Relaxed surfaces of La9Sb5O5 (P4/n)

Miller indices refer to the conventional cell with roughly a = 10.4 Å, c = 9.3 Å. A slab's termination, or an adsorbate's site, needn't be the most stable one. Unless it was free, the lattice is the bulk crystal's, which may come from another functional.

A (131) slab (72 La, 40 O and 40 Sb atoms), relaxed in r2SCAN+rVV10 with the first 66 atoms held:
152
Lattice="14.0065 0 0 4.7451 23.344 0 0 0 27.9593" pbc="T T F"
Sb 11.645 6.928 11.832
Sb 16.305 16.298 11.846
Sb 2.291 2.237 11.88
Sb 6.951 11.607 11.894
Sb 11.737 21.006 11.896
La 4.912 0.213 11.964
La 14.266 4.85 12.027
La 9.506 9.475 11.967
La 4.906 14.26 11.987
La 14.26 18.897 12.049
La 10.702 3.542 12.18
La 13.052 15.191 12.169
La 5.66 8.444 12.389
La 8.056 20.139 12.401
La 13.091 0.939 12.594
La 15.44 12.588 12.583
La 8.049 5.841 12.804
La 10.445 17.536 12.815
La 9.237 13.83 12.935
La 4.485 4.534 12.957
La 13.839 9.17 13.019
La 4.584 18.467 12.997
La 13.991 23.252 13.017
Sb 2.455 7.146 13.104
Sb 11.759 11.721 13.087
Sb 7.192 16.429 13.138
Sb 16.546 21.12 13.09
Sb 7.107 2.455 13.151
O 10.98 15.362 13.492
O 5.93 6.319 13.607
O 10.857 1.515 13.819
O 6.306 19.837 13.922
O 15.262 10.794 14.037
O 9.74 4.819 14.055
O 9.435 19.12 14.171
O 14.145 14.099 14.274
O 5.066 9.294 14.485
O 14.022 0.251 14.601
Sb 3.889 13.158 14.941
Sb 13.243 3.892 15.005
Sb 8.541 8.467 14.989
Sb 13.201 17.837 15.003
Sb 8.549 22.528 14.955
La 11.163 6.443 15.073
La 6.51 11.08 15.135
La 15.756 15.705 15.075
La 11.157 20.491 15.095
La 1.759 1.783 15.157
La 2.946 9.773 15.289
La 5.296 21.421 15.277
La 9.562 3.025 15.51
La 11.911 14.674 15.498
La 5.335 7.169 15.703
La 7.684 18.818 15.691
La 11.951 0.422 15.924
La 14.3 12.071 15.912
La 15.487 20.06 16.044
La 6.09 1.353 16.106
La 1.49 6.139 16.126
La 10.736 10.764 16.066
La 6.083 15.401 16.128
Sb 4.045 4.006 16.199
Sb 8.705 13.376 16.212
Sb 4.003 17.951 16.196
Sb 13.442 22.659 16.246
Sb 13.357 8.685 16.26
O 7.512 21.794 8.049
O 15.911 15.809 8.222
O 11.098 6.401 8.304
O 11.238 20.102 8.414
O 1.391 1.772 8.514
O 6.282 10.893 8.521
Sb 5.476 0.744 8.823
La 12.672 7.736 8.848
Sb 9.992 9.916 8.773
Sb 5.405 14.673 8.815
La 3.139 3.122 8.897
Sb 14.861 5.369 8.851
La 7.853 12.52 8.948
La 17.228 17.351 8.855
Sb 14.798 19.503 8.92
La 12.625 21.836 8.939
La 9.034 20.722 8.997
La 6.858 8.844 9.131
La 13.338 2.343 9.205
La 15.864 14.019 9.316
La 11.651 18.121 9.413
La 9.358 6.394 9.475
La 6.59 23.014 9.573
La 4.311 11.317 9.732
Sb 5.593 5.561 9.763
Sb 15.016 10.242 9.83
Sb 10.306 14.804 9.842
Sb 10.152 0.937 9.946
La 7.525 2.908 10.049
La 2.931 7.538 9.978
La 12.294 12.124 10.019
Sb 5.628 19.512 10.021
La 16.963 21.638 10.011
La 7.696 16.912 10.054
O 4.771 9.088 10.233
O 13.566 0.178 10.311
O 9.415 18.436 10.579
O 14.006 13.598 10.747
O 9.036 4.578 10.891
O 8.252 21.931 11.008
O 3.223 12.865 11.11
O 7.828 7.921 11.229
O 12.829 3.049 11.352
O 12.484 17.384 11.45
O 17.284 21.586 16.643
O 12.179 12.579 16.764
O 3.167 7.709 16.871
O 7.872 2.66 17.113
O 7.493 17.013 17.083
O 15.985 11.085 17.223
O 10.915 1.993 17.362
O 6.319 20.397 17.573
O 11.375 15.442 17.759
O 6.227 6.545 17.878
La 3.495 12.757 18.047
La 8.035 22.06 18.049
La 12.697 3.493 18.089
La 8.069 8.098 18.117
La 12.815 17.356 18.078
Sb 9.997 5.39 18.248
Sb 14.844 14.712 18.18
Sb 0.69 0.792 18.264
Sb 5.404 10.097 18.347
La 9.182 15.883 18.328
Sb 9.959 19.261 18.3
La 6.722 4.321 18.389
La 15.666 9.244 18.61
La 9.097 1.51 18.658
La 18.026 20.978 18.712
La 11.659 13.278 18.89
La 6.488 18.31 18.877
La 12.204 21.449 18.891
La 4.132 6.752 18.96
La 3.185 3.066 19.122
La 17.001 17.194 19.107
La 12.34 7.894 19.238
La 7.834 12.511 19.172
Sb 15.016 5.655 19.314
Sb 10.142 10.292 19.278
Sb 14.887 19.643 19.252
Sb 5.735 0.852 19.352
Sb 5.632 15.057 19.389
O 9.576 13.966 19.54
O 4.747 4.7 19.572
O 4.52 18.93 19.614
O 13.927 9.209 19.786

A (211) slab (54 La, 30 O and 30 Sb atoms), relaxed in r2SCAN+rVV10:
114
Lattice="14.0065 0 0 1.5054 17.3939 0 0 0 28.619" pbc="T T F"
Sb 2.652 14.597 7.946
Sb 7.346 4.17 8.069
La 13.358 15.063 8.401
Sb 10.842 16.967 8.392
Sb 12.608 2.95 8.484
Sb 4.479 9.792 8.642
La 0.838 0.608 8.772
La 6.945 7.237 9.182
La 4.386 4.127 9.392
O 11.926 13.671 9.419
La 10.095 4.751 9.604
O 8.157 9.289 9.602
O 14.527 16.729 9.641
La 7.178 1.494 9.729
O 2.275 2.46 9.666
O 4.919 6.267 9.651
La 5.218 15.233 9.714
La 2.429 11.958 9.804
La 13.584 8.451 9.974
La 6.774 10.857 10.437
La 10.083 14.716 10.437
O 3.753 16.792 10.38
La 11.423 0.779 10.546
La 0.655 3.965 10.603
O 8.878 6.579 10.564
O 5.25 2.516 10.798
La 3.674 7.697 10.822
O 12.028 9.746 10.878
La 12.67 12.141 10.917
La 9.827 8.752 10.976
O 14.836 13.218 11.152
La 1.786 15.455 11.298
La 3.281 1.228 11.438
Sb 12.321 6.165 11.815
Sb 7.541 16.56 11.89
Sb 9.122 2.74 11.984
Sb 4.573 13.152 11.982
Sb 1.382 9.739 12.174
Sb 9.354 11.937 12.294
Sb 14.056 1.475 12.529
Sb 12.336 15.522 12.53
Sb 3.193 4.964 12.55
Sb 6.299 8.435 12.557
La 8.693 6.052 12.914
La 5.905 2.942 13.099
O 12.764 11.9 13.394
La 12.17 9.641 13.458
O 10.005 8.229 13.6
La 14.923 12.758 13.565
O 1.801 15.027 13.625
O 3.928 1.667 13.686
La 11.759 3.559 13.817
La 0.843 6.958 13.855
La 7.192 13.968 13.91
La 8.543 0.094 13.967
O 6.978 4.826 13.982
La 4.062 10.556 13.95
O 10.039 4.98 14.637
La 8.475 9.711 14.652
La 11.331 13.231 14.709
La 14.461 16.644 14.669
La 2.168 2.848 14.764
La 5.258 6.247 14.802
O 13.089 8.139 14.933
O 7.013 1.577 15.019
O 2.715 12.173 14.994
La 3.6 14.441 15.054
La 4.847 0.165 15.161
O 5.759 15.3 15.225
La 11.112 6.864 15.52
La 8.324 3.754 15.705
Sb 10.718 1.371 16.062
Sb 13.824 4.842 16.069
Sb 2.962 8.331 16.09
Sb 6.187 11.678 16.089
Sb 9.168 15.263 16.325
Sb 1.629 0.067 16.445
Sb 7.895 7.066 16.635
Sb 13.95 14.048 16.637
Sb 10.982 10.639 16.729
Sb 4.696 3.641 16.804
La 13.737 8.578 17.181
La 2.73 11.745 17.321
O 3.686 13.982 17.467
La 7.191 1.054 17.643
O 4.989 0.06 17.741
La 5.853 15.058 17.702
La 13.343 2.109 17.797
O 11.767 7.29 17.821
La 2.356 5.841 18.016
O 8.139 3.227 18.055
La 5.594 9.027 18.073
O 14.77 10.408 18.239
La 8.439 12.484 18.182
La 11.748 16.343 18.182
La 3.433 1.355 18.645
La 2.087 15.242 18.815
La 9.839 8.312 18.89
La 13.305 11.967 18.905
O 8.86 0.517 19.017
O 12.099 3.539 18.968
La 6.922 5.055 19.015
O 0.736 7.346 18.953
O 3.996 10.471 18.978
La 12.631 5.679 19.227
O 6.597 13.529 19.2
La 10.072 2.569 19.437
La 2.173 9.198 19.847
Sb 12.538 0.014 19.977
Sb 4.41 6.856 20.135
Sb 7.681 10.233 20.227
La 5.165 12.137 20.218
Sb 9.671 5.636 20.55
Sb 1.864 12.602 20.673

A (301) slab (72 La, 40 O and 40 Sb atoms), relaxed in r2SCAN+rVV10:
152
Lattice="10.4228 0 0 0 29.9427 0 0 0 28.772" pbc="T T F"
La 0.092 12.706 8.082
Sb 2.641 14.812 8.149
O 3.649 22.661 8.059
La 1.556 21.706 8.229
La 1.828 5.542 8.289
Sb 10.155 18.983 8.463
Sb 4.725 4.651 8.73
O 5.635 12.479 8.675
La 3.733 24.855 8.668
La 0.486 28.235 8.753
O 9.306 11.099 8.922
Sb 1.823 8.571 8.99
La 3.598 11.533 9.25
La 5.634 14.695 9.169
La 5.396 1.382 9.334
O 7.474 2.249 9.345
La 2.541 17.951 9.331
La 5.04 21.342 9.407
O 10.345 22.441 9.541
Sb 6.681 24.406 9.462
Sb 3.597 28.214 9.549
O 0.297 0.234 9.563
La 7.184 11.214 9.81
La 7.734 4.443 9.944
O 1.373 12.153 9.948
O 2.849 20.402 9.873
La 4.781 7.704 10.032
Sb 8.748 14.272 10.108
Sb 5.723 18.042 10.195
O 5.062 10.048 10.313
La 9.789 24.377 10.428
Sb 0.552 3.919 10.599
La 6.708 27.501 10.568
La 8.724 0.89 10.765
Sb 7.906 7.747 10.877
O 6.533 29.856 10.888
La 10.42 10.59 10.967
La 8.873 17.397 10.983
O 3.961 1.628 11.121
La 1.559 14.193 11.211
La 0.103 20.807 11.18
La 1.806 0.703 11.302
Sb 2.57 23.761 11.397
O 5.428 21.381 11.68
Sb 9.867 27.53 11.672
La 3.712 3.929 11.853
La 0.537 7.026 11.88
Sb 4.658 13.378 11.977
O 7.756 11.081 12.214
O 9.003 19.421 12.233
Sb 1.55 17.334 12.3
La 3.413 20.224 12.44
La 5.652 23.637 12.467
La 2.605 26.933 12.504
O 10.226 1.098 12.635
La 5.423 10.131 12.712
La 5.05 0.203 12.756
Sb 6.825 3.199 12.755
O 0.332 9.195 12.822
Sb 3.666 7.1 12.945
La 4.724 16.594 13.043
La 6.9 19.994 12.964
La 7.818 13.327 13.074
Sb 8.796 22.936 13.218
O 1.327 20.793 13.312
O 2.643 29.174 13.298
Sb 5.774 26.867 13.562
La 9.983 3.239 13.655
La 6.795 6.38 13.724
O 4.886 18.862 13.713
Sb 0.522 12.66 13.855
La 8.685 9.626 14.057
Sb 7.797 16.54 14.139
O 6.561 8.691 14.324
La 1.513 22.919 14.343
La 0.262 29.556 14.34
O 3.862 10.367 14.448
La 10.16 19.446 14.432
La 8.909 26.082 14.429
Sb 2.625 2.518 14.633
La 1.738 9.433 14.715
Sb 9.9 6.399 14.917
La 3.628 12.679 15.047
O 5.537 0.196 15.059
La 0.439 15.819 15.117
Sb 4.648 22.135 15.21
O 7.78 19.828 15.474
O 9.096 28.208 15.46
Sb 1.626 26.065 15.554
La 5.699 2.465 15.729
La 2.605 5.732 15.698
Sb 6.757 11.958 15.827
La 3.523 29.007 15.808
O 10.09 9.863 15.95
Sb 3.598 15.859 16.017
La 5.372 18.856 16.016
La 5 8.927 16.06
O 0.197 17.961 16.137
La 7.818 22.068 16.268
La 4.771 25.365 16.305
La 7.009 28.777 16.332
Sb 8.872 1.725 16.472
O 1.42 29.58 16.539
O 2.667 7.978 16.558
Sb 5.764 5.68 16.795
La 9.886 12.033 16.892
La 6.711 15.13 16.919
Sb 0.556 21.471 17.1
O 4.995 27.62 17.092
Sb 7.853 25.241 17.375
La 8.617 18.356 17.47
La 8.864 4.866 17.561
La 10.32 28.194 17.592
O 6.462 17.431 17.651
La 1.55 1.661 17.789
La 0.003 8.468 17.805
Sb 2.517 11.312 17.895
O 3.89 19.145 17.884
La 1.699 18.168 18.007
Sb 9.871 15.139 18.173
La 3.715 21.5 18.204
La 0.634 24.624 18.344
O 5.361 9.01 18.459
Sb 4.7 1.016 18.577
Sb 1.674 4.787 18.664
La 5.642 11.355 18.74
O 9.049 6.906 18.824
La 2.688 14.616 18.828
O 7.574 28.599 18.899
La 3.239 7.845 18.962
O 10.126 18.824 19.209
Sb 6.826 20.787 19.223
O 0.078 26.56 19.231
Sb 3.742 24.595 19.31
La 7.882 1.107 19.441
O 2.949 16.81 19.427
La 5.026 17.676 19.438
La 5.383 27.659 19.365
La 6.825 7.525 19.522
La 4.789 4.364 19.603
Sb 8.599 10.488 19.782
O 1.116 7.96 19.85
Sb 5.698 14.407 20.042
La 9.936 20.766 20.019
O 4.788 6.58 20.097
La 6.69 24.147 20.104
Sb 0.268 0.076 20.309
La 8.595 13.516 20.483
La 8.867 27.295 20.543
Sb 7.782 4.246 20.623
La 10.331 6.352 20.69
O 6.774 26.34 20.713

A (201) slab (54 La, 30 O and 30 Sb atoms), relaxed in r2SCAN+rVV10:
114
Lattice="10.4228 0 0 0 21.4202 0 0 0 30.5463" pbc="T T F"
La 0.494 18.42 8.08
La 9.251 7.336 8.924
Sb 3.565 18.341 8.895
Sb 4.838 3.24 9.049
La 5.368 21.412 9.024
O 0.274 20.207 9.115
O 7.496 0.712 9.179
La 0.104 11.306 9.572
La 6.64 17.502 9.69
O 9.161 9.338 9.837
Sb 1.713 7.238 9.867
Sb 2.544 13.376 9.923
La 7.803 2.781 10.051
O 5.508 10.995 10.122
La 4.706 6.118 10.441
O 6.521 19.592 10.394
La 8.712 20.611 10.429
La 3.481 9.967 10.582
Sb 9.785 17.212 10.74
Sb 0.528 2.24 10.786
O 3.934 21.376 10.85
La 1.77 20.444 10.914
La 7.026 9.585 10.991
La 5.517 13.076 11.023
Sb 7.897 6.016 11.427
O 4.994 8.345 11.381
O 1.227 10.494 11.351
La 2.537 16.469 11.416
La 3.706 2.108 11.828
Sb 8.68 12.433 11.776
La 4.955 19.652 12.234
La 0.539 5.16 12.289
La 10.217 8.895 12.275
O 10.19 20.52 12.33
Sb 5.737 16.214 12.458
Sb 6.81 1.185 12.679
O 2.606 18.547 12.653
La 1.527 12.331 12.894
La 8.867 15.37 13.256
Sb 3.67 5.084 13.358
O 7.775 9.011 13.388
La 9.962 1.06 13.628
O 0.267 7.119 13.649
Sb 4.603 11.346 13.558
La 5.388 8.024 13.699
La 0.241 18.756 13.714
La 6.793 4.192 14.081
Sb 2.642 0.266 14.389
Sb 1.573 15.252 14.39
O 5.469 19.275 14.49
La 7.747 11.104 14.615
O 9.058 17.279 14.613
O 6.55 6.367 15.024
La 4.717 14.367 15.039
La 8.668 7.305 15.065
La 3.445 18.028 15.052
Sb 9.924 4.039 15.261
Sb 0.498 10.341 15.285
La 5.706 0.013 15.508
La 1.754 7.075 15.482
O 3.873 8.013 15.522
La 6.977 17.772 15.494
La 2.675 3.276 15.932
O 1.365 18.521 15.933
O 4.954 16.525 16.056
Sb 7.78 14.114 16.158
Sb 8.85 20.548 16.156
La 3.63 10.188 16.465
La 5.035 6.356 16.848
La 10.182 17.044 16.833
O 10.155 7.261 16.897
La 0.461 13.32 16.918
Sb 5.819 3.034 16.988
O 2.648 5.369 17.158
Sb 6.752 9.296 17.189
La 1.555 20.43 17.29
La 8.896 2.049 17.653
Sb 3.613 13.195 17.868
O 7.817 17.253 17.893
Sb 4.686 19.586 18.088
O 0.233 15.28 18.216
La 0.205 5.485 18.272
La 9.884 9.22 18.258
La 5.468 16.148 18.312
La 6.717 12.272 18.719
Sb 1.743 1.947 18.77
Sb 2.526 8.364 19.119
La 7.886 19.331 19.13
O 9.195 3.886 19.195
O 5.428 6.035 19.166
La 4.906 1.304 19.523
La 3.396 4.795 19.555
La 8.653 15.357 19.632
O 6.488 14.424 19.697
Sb 9.894 12.139 19.76
Sb 0.638 18.589 19.806
La 6.942 4.413 19.964
La 5.717 8.262 20.106
La 1.711 15.189 20.117
O 3.902 16.208 20.152
O 4.915 3.385 20.424
La 2.619 11.599 20.496
Sb 7.879 1.004 20.623
O 1.261 5.042 20.709
Sb 8.71 7.142 20.679
La 3.783 18.299 20.857
La 10.319 3.074 20.974
O 2.927 13.668 21.367
O 10.149 15.593 21.431
Sb 5.585 11.14 21.498
La 5.055 14.388 21.523
La 1.172 7.044 21.622
Sb 6.858 17.459 21.651
La 9.929 17.38 22.467

A (110) slab (36 La, 20 O and 20 Sb atoms), relaxed in r2SCAN+rVV10:
76
Lattice="9.3567 0 0 0 14.74 0 0 0 30.38" pbc="T T F"
Sb 7.703 0.069 8.013
La 1.568 0.119 8.093
O 3.729 14.395 8.215
La 4.696 12.371 8.8
La 4.738 4.922 9.016
O 3.468 10.354 9.013
O 5.8 3.048 9.164
Sb 2.023 3.054 9.291
Sb 7.324 10.332 9.378
La 8.034 2.876 9.534
La 1.287 10.395 9.488
La 4.797 1.057 9.85
La 4.629 8.648 10.07
O 3.789 6.253 10.582
Sb 7.458 5.894 10.721
O 5.449 13.52 10.65
La 7.831 13.277 10.765
La 1.459 5.89 10.877
Sb 1.813 13.188 10.868
O 3.898 1.106 12.182
O 5.449 8.518 12.245
Sb 1.848 8.87 12.223
La 1.568 1.418 12.26
Sb 7.516 1.46 12.332
La 7.821 8.821 12.251
La 4.716 6.276 12.84
La 4.63 13.643 12.817
Sb 1.886 4.422 13.664
Sb 7.439 11.81 13.704
La 7.872 4.427 13.808
La 1.463 11.792 13.804
O 3.825 11.81 14.035
La 4.692 2.238 14.103
O 5.498 4.454 14.064
La 4.666 9.614 14.155
O 3.984 7.336 15.131
O 5.373 0.034 15.249
La 1.589 7.373 15.151
Sb 7.532 7.372 15.178
Sb 1.825 14.738 15.202
La 7.768 14.737 15.229
La 4.691 12.496 16.225
O 3.858 2.916 16.316
La 4.665 5.132 16.277
O 5.532 10.3 16.345
La 1.484 2.943 16.572
La 7.893 10.318 16.576
Sb 7.471 2.948 16.716
Sb 1.918 10.3 16.676
La 4.641 1.094 17.54
La 4.726 8.467 17.563
Sb 1.841 5.91 18.048
La 7.789 5.952 18.12
La 1.535 13.289 18.129
O 3.908 13.592 18.135
O 5.459 6.264 18.198
Sb 7.509 13.24 18.157
La 7.898 1.48 19.503
Sb 7.544 8.922 19.512
La 1.525 8.833 19.615
Sb 1.899 1.476 19.659
O 3.908 8.59 19.73
O 5.568 1.117 19.798
La 4.728 13.462 20.31
La 4.56 6.313 20.53
La 1.322 4.494 20.846
La 8.07 11.715 20.892
Sb 2.033 11.778 21.002
Sb 7.334 4.316 21.089
O 3.557 4.322 21.216
La 4.619 2.448 21.364
O 5.888 11.756 21.367
La 4.661 9.739 21.58
O 5.627 7.715 22.165
La 7.789 7.251 22.287
Sb 1.654 7.301 22.367

A (001) slab (18 La, 10 O and 10 Sb atoms), relaxed in RPBE:
38
Lattice="10.5632 0 0 0 10.5632 0 0 0 22.1581" pbc="T T F"
La 9.043 0.495 7.917
La 6.802 4.786 7.917
La 0.495 6.802 7.917
La 4.786 9.043 7.917
Sb 7.922 7.922 8.043
La 2.641 2.641 8.106
Sb 5.833 1.612 8.228
Sb 10.012 3.67 8.228
Sb 3.67 5.833 8.228
Sb 1.612 10.012 8.228
O 9.172 0.298 10.166
O 6.672 4.983 10.166
O 0.298 6.672 10.166
O 4.983 9.172 10.166
O 2.641 2.641 10.376
La 8.787 5.518 11.044
La 5.518 7.057 11.044
La 10.327 8.787 11.044
La 7.057 10.327 11.044
La 3.506 0.236 11.114
La 0.236 1.776 11.114
La 5.045 3.506 11.114
La 1.776 5.045 11.114
O 7.922 7.922 11.782
O 5.58 1.391 11.992
O 10.265 3.891 11.992
O 3.891 5.58 11.992
O 1.391 10.265 11.992
Sb 8.951 0.551 13.93
Sb 6.893 4.73 13.93
Sb 0.551 6.893 13.93
Sb 4.73 8.951 13.93
Sb 2.641 2.641 14.115
La 7.922 7.922 14.052
La 5.777 1.521 14.241
La 10.068 3.761 14.241
La 3.761 5.777 14.241
La 1.521 10.068 14.241

A (001) slab with C added as an adsorbate (1 C, 18 La, 10 O and 10 Sb atoms), relaxed in RPBE with the first 23 atoms held:
39
Lattice="10.5632 0 0 0 10.5632 0 0 0 22.1581" pbc="T T F"
La 9.043 0.495 6.667
La 6.802 4.786 6.667
La 0.495 6.802 6.667
La 4.786 9.043 6.667
Sb 7.922 7.922 6.793
La 2.641 2.641 6.856
Sb 5.833 1.612 6.978
Sb 10.012 3.67 6.978
Sb 3.67 5.833 6.978
Sb 1.612 10.012 6.978
O 9.172 0.298 8.916
O 6.672 4.983 8.916
O 0.298 6.672 8.916
O 4.983 9.172 8.916
O 2.641 2.641 9.126
La 8.787 5.518 9.794
La 5.518 7.057 9.794
La 10.327 8.787 9.794
La 7.057 10.327 9.794
La 3.506 0.236 9.864
La 0.236 1.776 9.864
La 5.045 3.506 9.864
La 1.776 5.045 9.864
O 7.894 7.881 10.511
O 5.638 1.423 10.664
O 10.204 3.866 10.663
O 3.872 5.605 10.737
O 1.436 10.2 10.72
Sb 9.046 0.374 12.531
Sb 0.534 6.868 12.643
Sb 4.748 8.916 12.625
Sb 2.646 2.599 12.776
Sb 6.789 4.893 12.755
La 7.926 7.931 12.805
La 3.68 5.749 13.008
La 1.565 10.042 12.978
La 5.994 1.659 13.1
La 9.845 3.645 13.099
C 7.646 3.188 13.79

A (001) slab with C added as an adsorbate (1 C, 18 La, 10 O and 10 Sb atoms), relaxed in RPBE with the first 23 atoms held:
39
Lattice="10.5632 0 0 0 10.5632 0 0 0 22.1581" pbc="T T F"
La 9.043 0.495 6.667
La 6.802 4.786 6.667
La 0.495 6.802 6.667
La 4.786 9.043 6.667
Sb 7.922 7.922 6.793
La 2.641 2.641 6.856
Sb 5.833 1.612 6.978
Sb 10.012 3.67 6.978
Sb 3.67 5.833 6.978
Sb 1.612 10.012 6.978
O 9.172 0.298 8.916
O 6.672 4.983 8.916
O 0.298 6.672 8.916
O 4.983 9.172 8.916
O 2.641 2.641 9.126
La 8.787 5.518 9.794
La 5.518 7.057 9.794
La 10.327 8.787 9.794
La 7.057 10.327 9.794
La 3.506 0.236 9.864
La 0.236 1.776 9.864
La 5.045 3.506 9.864
La 1.776 5.045 9.864
O 7.922 7.922 10.511
O 5.573 1.383 10.661
O 10.272 3.899 10.661
O 3.897 5.58 10.727
O 1.385 10.265 10.727
Sb 0.573 6.93 12.626
Sb 4.708 8.915 12.626
Sb 8.966 0.496 12.71
Sb 6.878 4.785 12.71
Sb 2.641 2.641 12.773
La 7.922 7.922 12.803
La 3.783 5.751 12.992
La 1.499 10.094 12.992
La 5.825 1.549 13.07
La 10.02 3.732 13.07
C 7.922 2.641 13.314

A (001) slab with C added as an adsorbate (1 C, 18 La, 10 O and 10 Sb atoms), relaxed in RPBE with the first 23 atoms held:
39
Lattice="10.5632 0 0 0 10.5632 0 0 0 22.1581" pbc="T T F"
La 9.043 0.495 6.667
La 6.802 4.786 6.667
La 0.495 6.802 6.667
La 4.786 9.043 6.667
Sb 7.922 7.922 6.793
La 2.641 2.641 6.856
Sb 5.833 1.612 6.978
Sb 10.012 3.67 6.978
Sb 3.67 5.833 6.978
Sb 1.612 10.012 6.978
O 9.172 0.298 8.916
O 6.672 4.983 8.916
O 0.298 6.672 8.916
O 4.983 9.172 8.916
O 2.641 2.641 9.126
La 8.787 5.518 9.794
La 5.518 7.057 9.794
La 10.327 8.787 9.794
La 7.057 10.327 9.794
La 3.506 0.236 9.864
La 0.236 1.776 9.864
La 5.045 3.506 9.864
La 1.776 5.045 9.864
O 8.053 7.903 10.441
O 3.91 5.488 10.644
O 10.267 3.888 10.729
O 5.523 1.296 10.781
O 1.418 10.26 10.766
C 5.206 8.158 11.941
Sb 8.926 0.589 12.624
Sb 0.544 6.938 12.619
Sb 6.939 4.67 12.669
Sb 2.628 2.673 12.784
La 7.573 7.988 12.775
La 3.912 6.19 12.904
La 10.119 3.812 12.996
La 1.473 10.109 13.046
La 5.744 1.559 13.052
Sb 4.662 9.151 13.921

A (001) slab with H added as an adsorbate (1 H, 18 La, 10 O and 10 Sb atoms), relaxed in RPBE with the first 23 atoms held:
39
Lattice="10.5632 0 0 0 10.5632 0 0 0 22.1581" pbc="T T F"
La 9.043 0.495 6.667
La 6.802 4.786 6.667
La 0.495 6.802 6.667
La 4.786 9.043 6.667
Sb 7.922 7.922 6.793
La 2.641 2.641 6.856
Sb 5.833 1.612 6.978
Sb 10.012 3.67 6.978
Sb 3.67 5.833 6.978
Sb 1.612 10.012 6.978
O 9.172 0.298 8.916
O 6.672 4.983 8.916
O 0.298 6.672 8.916
O 4.983 9.172 8.916
O 2.641 2.641 9.126
La 8.787 5.518 9.794
La 5.518 7.057 9.794
La 10.327 8.787 9.794
La 7.057 10.327 9.794
La 3.506 0.236 9.864
La 0.236 1.776 9.864
La 5.045 3.506 9.864
La 1.776 5.045 9.864
O 7.922 7.922 10.489
O 5.632 1.443 10.728
O 10.212 3.839 10.728
O 3.858 5.628 10.748
O 1.423 10.217 10.748
Sb 0.408 6.81 12.51
Sb 4.874 9.034 12.51
Sb 9 0.512 12.683
Sb 6.844 4.769 12.683
La 7.922 7.922 12.78
Sb 2.641 2.641 12.86
La 5.798 1.568 12.985
La 10.046 3.714 12.985
La 3.627 6.014 13.049
La 1.654 9.831 13.049
H 2.641 7.922 14.142

A (001) slab with H added as an adsorbate (1 H, 18 La, 10 O and 10 Sb atoms), relaxed in RPBE with the first 23 atoms held:
39
Lattice="10.5632 0 0 0 10.5632 0 0 0 22.1581" pbc="T T F"
La 9.043 0.495 6.667
La 6.802 4.786 6.667
La 0.495 6.802 6.667
La 4.786 9.043 6.667
Sb 7.922 7.922 6.793
La 2.641 2.641 6.856
Sb 5.833 1.612 6.978
Sb 10.012 3.67 6.978
Sb 3.67 5.833 6.978
Sb 1.612 10.012 6.978
O 9.172 0.298 8.916
O 6.672 4.983 8.916
O 0.298 6.672 8.916
O 4.983 9.172 8.916
O 2.641 2.641 9.126
La 8.787 5.518 9.794
La 5.518 7.057 9.794
La 10.327 8.787 9.794
La 7.057 10.327 9.794
La 3.506 0.236 9.864
La 0.236 1.776 9.864
La 5.045 3.506 9.864
La 1.776 5.045 9.864
O 7.872 7.929 10.517
O 5.646 1.388 10.715
O 10.328 3.915 10.738
O 3.892 5.551 10.737
O 1.39 10.248 10.694
Sb 0.505 7.01 12.515
Sb 2.749 2.493 12.629
Sb 8.985 0.559 12.666
Sb 6.924 4.735 12.682
Sb 4.729 8.93 12.673
La 7.905 7.912 12.803
La 5.836 1.522 12.977
La 1.533 10.062 12.967
La 10.374 3.901 13.086
La 3.582 5.662 13.068
H 1.669 4.824 14.27

A (001) slab (18 La, 10 O and 10 Sb atoms), relaxed in RPBE with the first 23 atoms held:
38
Lattice="10.5632 0 0 0 10.5632 0 0 0 22.1581" pbc="T T F"
La 9.043 0.495 6.667
La 6.802 4.786 6.667
La 0.495 6.802 6.667
La 4.786 9.043 6.667
Sb 7.922 7.922 6.793
La 2.641 2.641 6.856
Sb 5.833 1.612 6.978
Sb 10.012 3.67 6.978
Sb 3.67 5.833 6.978
Sb 1.612 10.012 6.978
O 9.172 0.298 8.916
O 6.672 4.983 8.916
O 0.298 6.672 8.916
O 4.983 9.172 8.916
O 2.641 2.641 9.126
La 8.787 5.518 9.794
La 5.518 7.057 9.794
La 10.327 8.787 9.794
La 7.057 10.327 9.794
La 3.506 0.236 9.864
La 0.236 1.776 9.864
La 5.045 3.506 9.864
La 1.776 5.045 9.864
O 7.921 7.919 10.528
O 5.58 1.39 10.739
O 10.268 3.892 10.739
O 3.893 5.578 10.739
O 1.39 10.266 10.739
Sb 8.952 0.55 12.672
Sb 6.896 4.729 12.675
Sb 0.552 6.894 12.671
Sb 4.731 8.95 12.672
La 7.922 7.92 12.801
Sb 2.643 2.641 12.86
La 5.777 1.519 12.989
La 10.069 3.762 12.989
La 3.764 5.776 12.989
La 1.52 10.069 12.989

A (001) slab with OH added as an adsorbate (1 H, 18 La, 11 O and 10 Sb atoms), relaxed in RPBE with the first 23 atoms held:
40
Lattice="10.5632 0 0 0 10.5632 0 0 0 22.1581" pbc="T T F"
La 9.043 0.495 6.667
La 6.802 4.786 6.667
La 0.495 6.802 6.667
La 4.786 9.043 6.667
Sb 7.922 7.922 6.793
La 2.641 2.641 6.856
Sb 5.833 1.612 6.978
Sb 10.012 3.67 6.978
Sb 3.67 5.833 6.978
Sb 1.612 10.012 6.978
O 9.172 0.298 8.916
O 6.672 4.983 8.916
O 0.298 6.672 8.916
O 4.983 9.172 8.916
O 2.641 2.641 9.126
La 8.787 5.518 9.794
La 5.518 7.057 9.794
La 10.327 8.787 9.794
La 7.057 10.327 9.794
La 3.506 0.236 9.864
La 0.236 1.776 9.864
La 5.045 3.506 9.864
La 1.776 5.045 9.864
O 7.937 7.921 10.524
O 5.526 1.368 10.623
O 10.245 3.897 10.723
O 3.874 5.601 10.73
O 1.383 10.245 10.732
Sb 8.976 0.546 12.608
Sb 6.892 4.783 12.617
Sb 4.718 8.919 12.61
Sb 0.541 6.894 12.668
Sb 2.576 2.662 12.764
La 7.917 7.937 12.804
La 10.048 3.761 12.983
La 3.752 5.776 12.989
La 1.518 10.076 12.986
La 5.766 1.53 13.245
O 5.805 1.523 15.394
H 5.775 1.477 16.359
